Relaxed structures: R3m InGaZnO4(11-20) on F-43m AlP(110)

3 cells of InGaZnO4(11-20) on 7 of AlP(110), with [2-201] along [1-11]; the film is strained by +2.6% and −2.4% in the plane and +0.2% along its normal. The learned potential PET-MAD placed the film on the substrate, for up to three pairs of terminations. DFT then relaxed up to 6 Å on each side of the interface, with the rest of the substrate held and the rest of the film rigid, and the same atoms of each slab alone.

The interface (70 Al, 33 Ga, 33 In, 132 O, 70 P and 33 Zn atoms), relaxed in r2SCAN+rVV10:
371
Lattice="-7.7267 5.4636 0 -11.59 -10.9272 0 0 0 50.4" pbc="T T F"
P -11.595 -9.705 7.071
P -15.458 -4.241 7.071
P -11.595 -4.241 7.071
P -7.732 -4.241 7.071
P -11.595 1.223 7.071
P -7.732 1.223 7.071
P -3.868 1.223 7.071
Al -13.526 -8.601 7.679
Al -9.663 -8.601 7.679
Al -13.526 -3.137 7.679
Al -9.663 -3.137 7.679
Al -5.799 -3.137 7.679
Al -9.663 2.326 7.679
Al -5.799 2.326 7.679
Al -11.591 -10.924 9.094
Al -15.454 -5.461 9.094
Al -11.591 -5.461 9.094
Al -7.728 -5.461 9.094
Al -11.591 0.003 9.094
Al -7.728 0.003 9.094
Al -3.864 0.003 9.094
P -13.524 -6.829 9.188
P -9.66 -6.829 9.188
P -13.524 -1.365 9.188
P -9.66 -1.365 9.188
P -5.797 -1.365 9.188
P -1.934 -1.365 9.188
P -5.797 4.099 9.188
P -11.59 -9.585 11.087
Al -13.52 -8.21 11.125
Al -9.657 -8.21 11.125
P -15.453 -4.122 11.087
P -11.59 -4.122 11.087
P -7.727 -4.122 11.087
Al -13.52 -2.747 11.125
Al -9.657 -2.747 11.125
Al -5.794 -2.747 11.125
P -11.59 1.342 11.087
P -7.727 1.342 11.087
P -3.863 1.342 11.087
Al -9.657 2.717 11.125
Al -5.794 2.717 11.125
P -13.522 -6.83 13.033
P -9.658 -6.83 13.033
Al -15.453 -5.464 13.033
Al -11.59 -5.464 13.033
Al -7.727 -5.464 13.033
P -13.522 -1.366 13.033
P -9.658 -1.366 13.033
P -5.795 -1.366 13.033
P -1.932 -1.366 13.033
Al -11.59 0 13.033
Al -7.727 0 13.033
Al -3.863 0 13.033
Al 0 0 13.033
P -5.795 4.098 13.033
P -11.59 -9.561 14.965
Al -13.522 -8.195 14.965
Al -9.658 -8.195 14.965
P -15.453 -4.098 14.965
P -11.59 -4.098 14.965
P -7.727 -4.098 14.965
Al -13.522 -2.732 14.965
Al -9.658 -2.732 14.965
Al -5.795 -2.732 14.965
P -11.59 1.366 14.965
P -7.727 1.366 14.965
P -3.863 1.366 14.965
Al -9.658 2.732 14.965
Al -5.795 2.732 14.965
P -13.522 -6.83 16.897
P -9.658 -6.83 16.897
Al -15.453 -5.464 16.897
Al -11.59 -5.464 16.897
Al -7.727 -5.464 16.897
P -13.522 -1.366 16.897
P -9.658 -1.366 16.897
P -5.795 -1.366 16.897
P -1.932 -1.366 16.897
Al -11.59 0 16.897
Al -7.727 0 16.897
Al -3.863 0 16.897
Al 0 0 16.897
P -5.795 4.098 16.897
P -11.59 -9.561 18.828
Al -13.522 -8.195 18.828
Al -9.658 -8.195 18.828
P -15.453 -4.098 18.828
P -11.59 -4.098 18.828
P -7.727 -4.098 18.828
Al -13.522 -2.732 18.828
Al -9.658 -2.732 18.828
Al -5.795 -2.732 18.828
P -11.59 1.366 18.828
P -7.727 1.366 18.828
P -3.863 1.366 18.828
Al -9.658 2.732 18.828
Al -5.795 2.732 18.828
P -17.355 -6.805 20.75
P -13.501 -6.797 20.734
P -9.652 -6.825 20.748
Al -7.707 -5.471 20.741
Al -15.43 -5.444 20.735
P -1.958 -1.347 20.719
Al -3.921 -0.018 20.74
Al -7.721 5.43 20.688
Al -11.549 -5.412 20.846
P -13.51 -1.381 20.757
P -9.68 -1.375 20.784
P -5.806 -1.402 20.819
Al -11.606 0.021 20.826
Al -7.731 -0.026 20.77
P -11.614 -9.494 22.548
Al -13.624 -8.287 22.541
Al -9.782 2.62 22.532
P -15.416 -4.087 22.639
P -7.677 -4.083 22.627
P -7.724 1.455 22.628
Al -9.609 -8.188 22.68
Al -13.442 -2.746 22.694
P -3.98 1.341 22.685
Al -5.85 2.807 22.698
Al -5.745 -2.775 22.788
Al -9.58 -2.699 22.769
P -11.543 -4.11 22.888
P -11.618 1.248 22.864
Al -7.832 5.164 24.007
P -2.05 -1.481 24.422
P -13.607 -7.01 24.454
P -9.602 -6.783 24.5
Al -15.429 -5.501 24.508
Al -7.694 -5.482 24.522
P -9.358 -1.084 24.521
P -13.385 -1.336 24.558
Al -3.797 0.022 24.634
P -17.497 -6.743 24.695
Al -7.528 0.36 24.697
Al -11.664 -5.687 24.765
P -5.787 -1.258 24.761
Al -11.462 -0.069 25.152
O -7.681 -4.359 25.822
O -15.023 -4.692 25.944
O -3.722 0.925 26.168
O -12.101 1.329 26.242
O -7.152 1.338 26.162
O -6.072 -1.884 26.398
O -11.735 -5.64 26.538
Ga -6.205 -3.783 26.61
In -14.07 -8.044 26.679
In -2.792 -2.565 26.667
Zn -9.075 -1.458 26.742
Ga -5.409 1.584 26.745
Zn -7.214 4.244 26.687
Zn -10.091 -6.799 26.801
In -12.8 -2.386 26.8
O -11.042 -0.965 26.779
O -10.111 -8.743 26.927
Ga -16.056 -3.622 26.929
O -14.999 -2.157 27.169
O -1.284 -1.192 27.233
O -4.628 3.164 27.179
O -12.847 -9.111 28.173
O -3.985 -1.516 28.212
O -7.979 -0.833 28.209
O -6.743 -4.41 28.317
O -11.479 -3.496 28.264
Ga -5.942 -1.108 28.255
O -9.948 1.67 28.32
O -14.228 -6.753 28.385
Ga -7.304 -6.297 28.439
O -18.142 -6.037 28.388
O -9.233 -5.919 28.365
In -12.776 -5.238 28.357
In -2.464 0.081 28.384
In -11.511 0.206 28.445
O -5.66 0.738 28.402
Zn -8.036 1.175 28.373
Zn -10.874 -9.543 28.486
Ga -16.225 -6.43 28.473
O -15.827 -4.622 28.523
Zn -9.618 -4.045 28.534
O -13.101 -1.19 28.585
O -3.394 1.297 29.939
O -7.284 2.136 29.937
O -9.925 -8.731 30.026
In -13.489 -7.984 30.027
O -11.952 -6.393 29.987
O -13.664 -4.087 30.017
O -4.634 -4.066 30.027
Ga -6.585 -3.654 30.03
O -8.583 -3.298 29.994
In -3.131 -2.527 30.043
O -6.192 -1.811 30.004
Ga -5.317 1.739 30.013
Zn -7.43 4.126 30.041
O -16.462 -7.356 30.096
Zn -10.008 -6.772 30.077
Ga -15.625 -3.649 30.063
In -12.208 -2.488 30.074
O -15.288 -1.806 30.077
Zn -8.713 -1.317 30.065
O -1.65 -0.959 30.106
O -10.645 -0.939 30.062
Zn -10.657 -9.455 31.691
O -12.617 -9.119 31.691
O -14.335 -6.826 31.691
Ga -16.271 -6.39 31.69
Ga -7.256 -6.39 31.69
O -18.226 -5.981 31.691
O -9.211 -5.981 31.691
In -12.833 -5.249 31.691
O -15.846 -4.549 31.691
O -6.832 -4.549 31.691
Zn -9.37 -3.991 31.691
O -11.329 -3.655 31.691
O -13.048 -1.363 31.691
O -4.033 -1.363 31.691
Ga -5.968 -0.927 31.69
O -7.923 -0.517 31.691
In -11.545 0.215 31.691
In -2.53 0.215 31.691
O -5.544 0.915 31.691
Zn -8.082 1.473 31.691
O -10.041 1.808 31.691
O -9.855 -8.712 33.349
In -13.476 -7.981 33.348
O -16.49 -7.281 33.348
Zn -10.013 -6.723 33.349
O -11.973 -6.387 33.348
O -13.691 -4.095 33.349
O -4.677 -4.095 33.349
Ga -15.627 -3.659 33.348
Ga -6.612 -3.659 33.348
O -8.567 -3.249 33.349
In -12.189 -2.517 33.348
In -3.174 -2.517 33.348
O -15.202 -1.817 33.348
O -6.188 -1.817 33.348
Zn -8.726 -1.259 33.349
O -10.685 -0.924 33.348
O -1.67 -0.923 33.348
O -3.389 1.369 33.349
Ga -5.325 1.805 33.348
O -7.28 2.215 33.349
Zn -7.438 4.204 33.349
Zn -10.657 -9.455 35.007
O -12.617 -9.119 35.006
O -14.335 -6.826 35.007
Ga -16.271 -6.39 35.006
Ga -7.256 -6.39 35.006
O -18.226 -5.981 35.007
O -9.211 -5.981 35.007
In -12.833 -5.249 35.006
O -15.846 -4.549 35.006
O -6.832 -4.549 35.006
Zn -9.37 -3.991 35.007
O -11.329 -3.655 35.006
O -13.048 -1.363 35.007
O -4.033 -1.363 35.007
Ga -5.968 -0.927 35.006
O -7.923 -0.517 35.007
In -11.545 0.215 35.006
In -2.53 0.215 35.006
O -5.544 0.915 35.006
Zn -8.082 1.473 35.007
O -10.041 1.808 35.006
O -9.855 -8.712 36.664
In -13.476 -7.981 36.664
O -16.49 -7.281 36.664
Zn -10.013 -6.723 36.665
O -11.973 -6.387 36.664
O -13.691 -4.095 36.664
O -4.677 -4.095 36.664
Ga -15.627 -3.659 36.664
Ga -6.612 -3.659 36.664
O -8.567 -3.249 36.664
In -12.189 -2.517 36.664
In -3.174 -2.517 36.664
O -15.202 -1.817 36.664
O -6.188 -1.817 36.664
Zn -8.726 -1.259 36.665
O -10.685 -0.924 36.664
O -1.67 -0.923 36.664
O -3.389 1.369 36.664
Ga -5.325 1.805 36.664
O -7.28 2.215 36.664
Zn -7.438 4.204 36.665
Zn -10.657 -9.455 38.323
O -12.617 -9.119 38.322
O -14.335 -6.826 38.322
Ga -16.271 -6.39 38.321
Ga -7.256 -6.39 38.321
O -18.226 -5.981 38.322
O -9.211 -5.981 38.322
In -12.833 -5.249 38.322
O -15.846 -4.549 38.322
O -6.832 -4.549 38.322
Zn -9.37 -3.991 38.323
O -11.329 -3.655 38.322
O -13.048 -1.363 38.322
O -4.033 -1.363 38.322
Ga -5.968 -0.927 38.321
O -7.923 -0.517 38.322
In -11.545 0.215 38.322
In -2.53 0.215 38.322
O -5.544 0.915 38.322
Zn -8.082 1.473 38.323
O -10.041 1.808 38.322
Ga -15.614 -3.651 39.948
Ga -6.599 -3.651 39.948
Ga -5.312 1.813 39.948
O -9.911 -8.741 40.016
In -13.405 -7.993 39.954
O -16.588 -7.26 39.973
Zn -10.001 -6.758 39.957
O -11.939 -6.373 39.98
O -13.67 -4.065 39.978
O -4.656 -4.065 39.978
O -8.624 -3.278 40.016
In -12.117 -2.529 39.954
In -3.103 -2.529 39.954
O -15.3 -1.796 39.973
O -6.286 -1.796 39.973
Zn -8.713 -1.294 39.957
O -10.652 -0.909 39.98
O -1.637 -0.909 39.98
O -3.368 1.398 39.978
O -7.336 2.186 40.016
Zn -7.425 4.17 39.957
O -14.349 -6.751 41.406
O -13.062 -1.287 41.406
O -4.047 -1.288 41.406
Ga -16.297 -6.349 41.635
Ga -7.283 -6.349 41.635
O -15.858 -4.536 41.562
O -6.844 -4.536 41.562
Ga -5.995 -0.885 41.635
O -5.556 0.927 41.562
Zn -10.659 -9.524 41.723
O -12.658 -9.153 41.717
O -18.287 -6.04 41.735
O -9.273 -6.041 41.735
In -12.854 -5.254 41.698
Zn -9.371 -4.061 41.723
O -11.37 -3.69 41.717
O -7.985 -0.577 41.735
In -11.567 0.21 41.698
In -2.552 0.21 41.698
Zn -8.084 1.403 41.723
O -10.082 1.774 41.717
Zn -10.382 -7.034 43.004
Zn -9.095 -1.57 43.004
Zn -7.807 3.893 43.004
In -13.878 -7.897 43.135
Ga -15.546 -3.467 43.117
Ga -6.532 -3.467 43.117
In -12.59 -2.433 43.135
In -3.576 -2.433 43.135
Ga -5.244 1.997 43.117
O -9.65 -8.754 43.336
O -16.124 -7.211 43.26
O -12.208 -6.643 43.258
O -8.363 -3.291 43.336
O -14.836 -1.747 43.26
O -5.822 -1.747 43.26
O -10.92 -1.179 43.258
O -1.905 -1.179 43.258
O -7.075 2.173 43.336
O -13.793 -4.139 43.372
O -4.779 -4.139 43.372
O -3.491 1.325 43.372

The strained slab of R3m InGaZnO4(11-20) alone (33 Ga, 33 In, 132 O and 33 Zn atoms), relaxed in r2SCAN+rVV10:
231
Lattice="-7.7267 5.4636 0 -11.59 -10.9272 0 0 0 30.24" pbc="T T F"
O -9.649 -8.736 6.792
O -13.795 -4.126 6.763
O -4.78 -4.126 6.763
O -8.361 -3.272 6.792
O -3.492 1.338 6.763
O -7.073 2.191 6.792
O -16.133 -7.201 6.874
O -12.204 -6.628 6.869
O -14.845 -1.738 6.874
O -5.831 -1.737 6.874
O -10.916 -1.165 6.869
O -1.902 -1.165 6.869
In -13.874 -7.882 6.995
Ga -15.546 -3.455 7.011
Ga -6.531 -3.455 7.011
In -12.586 -2.419 6.995
In -3.572 -2.419 6.995
Ga -5.244 2.009 7.011
Zn -10.378 -7.015 7.129
Zn -9.091 -1.552 7.129
Zn -7.803 3.912 7.129
Zn -10.664 -9.506 8.405
O -12.658 -9.138 8.403
O -18.286 -6.021 8.398
O -9.271 -6.021 8.398
In -12.853 -5.24 8.432
Zn -9.376 -4.042 8.405
O -11.37 -3.674 8.403
O -7.983 -0.558 8.398
In -11.566 0.223 8.432
In -2.551 0.223 8.432
Zn -8.088 1.421 8.405
O -10.082 1.789 8.403
Ga -16.296 -6.335 8.494
Ga -7.282 -6.335 8.494
Ga -5.994 -0.872 8.495
O -15.857 -4.524 8.566
O -6.843 -4.524 8.566
O -5.555 0.94 8.566
O -14.348 -6.746 8.717
O -13.061 -1.282 8.717
O -4.046 -1.282 8.717
O -9.906 -8.729 10.112
O -11.943 -6.359 10.145
O -13.669 -4.054 10.147
O -4.655 -4.055 10.147
O -8.619 -3.265 10.112
O -10.655 -0.895 10.145
O -1.64 -0.895 10.145
O -3.367 1.409 10.147
O -7.331 2.198 10.112
In -13.404 -7.98 10.174
O -16.584 -7.246 10.153
Zn -10.007 -6.742 10.171
Ga -15.612 -3.637 10.179
Ga -6.597 -3.637 10.179
In -12.116 -2.517 10.174
In -3.102 -2.517 10.174
O -15.296 -1.783 10.153
O -6.282 -1.783 10.153
Zn -8.719 -1.278 10.172
Ga -5.31 1.827 10.179
Zn -7.431 4.185 10.171
Zn -10.656 -9.442 11.806
O -12.616 -9.106 11.805
O -14.334 -6.814 11.805
Ga -16.27 -6.378 11.805
Ga -7.255 -6.378 11.805
O -18.225 -5.968 11.805
O -9.21 -5.968 11.805
In -12.832 -5.236 11.805
O -15.845 -4.536 11.805
O -6.831 -4.536 11.805
Zn -9.368 -3.978 11.806
O -11.328 -3.643 11.805
O -4.032 -1.35 11.805
O -13.047 -1.35 11.805
Ga -5.968 -0.914 11.805
O -7.922 -0.504 11.805
In -11.544 0.227 11.805
In -2.529 0.227 11.805
O -5.543 0.927 11.805
Zn -8.081 1.485 11.806
O -10.04 1.821 11.805
O -9.854 -8.7 13.463
In -13.476 -7.968 13.463
O -16.489 -7.268 13.463
Zn -10.012 -6.71 13.464
O -11.972 -6.374 13.463
O -13.691 -4.082 13.463
O -4.676 -4.082 13.463
Ga -15.626 -3.646 13.462
Ga -6.611 -3.646 13.462
O -8.566 -3.236 13.463
In -12.188 -2.505 13.463
In -3.173 -2.505 13.463
O -15.202 -1.804 13.463
O -6.187 -1.804 13.463
Zn -8.725 -1.246 13.464
O -10.684 -0.911 13.463
O -1.669 -0.911 13.463
O -3.388 1.382 13.463
Ga -5.324 1.818 13.462
O -7.279 2.228 13.463
Zn -7.437 4.217 13.464
Zn -10.656 -9.442 15.121
O -12.616 -9.106 15.121
O -14.334 -6.814 15.121
Ga -16.27 -6.378 15.12
Ga -7.255 -6.378 15.12
O -18.225 -5.968 15.121
O -9.21 -5.968 15.121
In -12.832 -5.236 15.121
O -15.845 -4.536 15.121
O -6.831 -4.536 15.121
Zn -9.368 -3.978 15.121
O -11.328 -3.643 15.121
O -4.032 -1.35 15.121
O -13.047 -1.35 15.121
Ga -5.968 -0.914 15.12
O -7.922 -0.504 15.121
In -11.544 0.227 15.121
In -2.529 0.227 15.121
O -5.543 0.927 15.121
Zn -8.081 1.485 15.121
O -10.04 1.821 15.121
O -9.854 -8.7 16.779
In -13.476 -7.968 16.778
O -16.489 -7.268 16.778
Zn -10.012 -6.71 16.779
O -11.972 -6.374 16.779
O -13.691 -4.082 16.779
O -4.676 -4.082 16.779
Ga -15.626 -3.646 16.778
Ga -6.611 -3.646 16.778
O -8.566 -3.236 16.779
In -12.188 -2.505 16.778
In -3.173 -2.505 16.778
O -15.202 -1.804 16.778
O -6.187 -1.804 16.778
Zn -8.725 -1.246 16.779
O -10.684 -0.911 16.779
O -1.669 -0.911 16.779
O -3.388 1.382 16.779
Ga -5.324 1.818 16.778
O -7.279 2.228 16.779
Zn -7.437 4.217 16.779
Zn -10.656 -9.442 18.437
O -12.616 -9.106 18.436
O -14.334 -6.814 18.437
Ga -16.27 -6.378 18.436
Ga -7.255 -6.378 18.436
O -18.225 -5.968 18.437
O -9.21 -5.968 18.437
In -12.832 -5.236 18.436
O -15.845 -4.536 18.436
O -6.831 -4.536 18.436
Zn -9.368 -3.978 18.437
O -11.328 -3.643 18.436
O -4.032 -1.35 18.437
O -13.047 -1.35 18.437
Ga -5.968 -0.914 18.436
O -7.922 -0.504 18.437
In -11.544 0.227 18.436
In -2.529 0.227 18.436
O -5.543 0.927 18.436
Zn -8.081 1.485 18.437
O -10.04 1.821 18.436
O -9.91 -8.729 20.13
In -13.404 -7.98 20.069
O -16.587 -7.247 20.088
Zn -10 -6.745 20.071
O -11.938 -6.36 20.094
O -13.669 -4.053 20.092
O -4.655 -4.053 20.092
Ga -15.613 -3.638 20.062
Ga -6.598 -3.638 20.062
O -8.623 -3.265 20.13
In -12.116 -2.516 20.069
In -3.102 -2.516 20.069
O -15.299 -1.783 20.088
O -6.285 -1.783 20.088
Zn -8.712 -1.281 20.071
O -10.651 -0.897 20.094
O -1.636 -0.897 20.094
O -3.367 1.411 20.092
Ga -5.311 1.826 20.062
O -7.335 2.198 20.13
Zn -7.424 4.182 20.071
O -14.348 -6.738 21.52
O -13.06 -1.275 21.52
O -4.046 -1.275 21.52
Ga -16.296 -6.336 21.749
Ga -7.282 -6.336 21.749
O -15.857 -4.524 21.677
O -6.843 -4.524 21.677
Ga -5.994 -0.872 21.749
O -5.555 0.94 21.677
Zn -10.658 -9.512 21.838
O -12.657 -9.14 21.831
O -18.286 -6.028 21.849
O -9.272 -6.028 21.849
In -12.854 -5.241 21.812
Zn -9.37 -4.048 21.838
O -11.369 -3.677 21.831
O -7.984 -0.564 21.849
In -11.566 0.222 21.812
In -2.551 0.223 21.812
Zn -8.083 1.415 21.838
O -10.081 1.787 21.831
Zn -10.381 -7.021 23.119
Zn -9.094 -1.558 23.119
Zn -7.806 3.906 23.119
In -13.877 -7.884 23.249
Ga -15.545 -3.454 23.232
Ga -6.531 -3.454 23.232
In -12.589 -2.42 23.249
In -3.575 -2.42 23.249
Ga -5.243 2.01 23.232
O -9.649 -8.742 23.45
O -16.123 -7.198 23.375
O -12.207 -6.63 23.372
O -8.362 -3.278 23.45
O -14.835 -1.734 23.375
O -5.821 -1.735 23.375
O -10.919 -1.167 23.372
O -1.904 -1.167 23.372
O -7.074 2.186 23.45
O -13.792 -4.126 23.486
O -4.778 -4.126 23.486
O -3.49 1.337 23.486
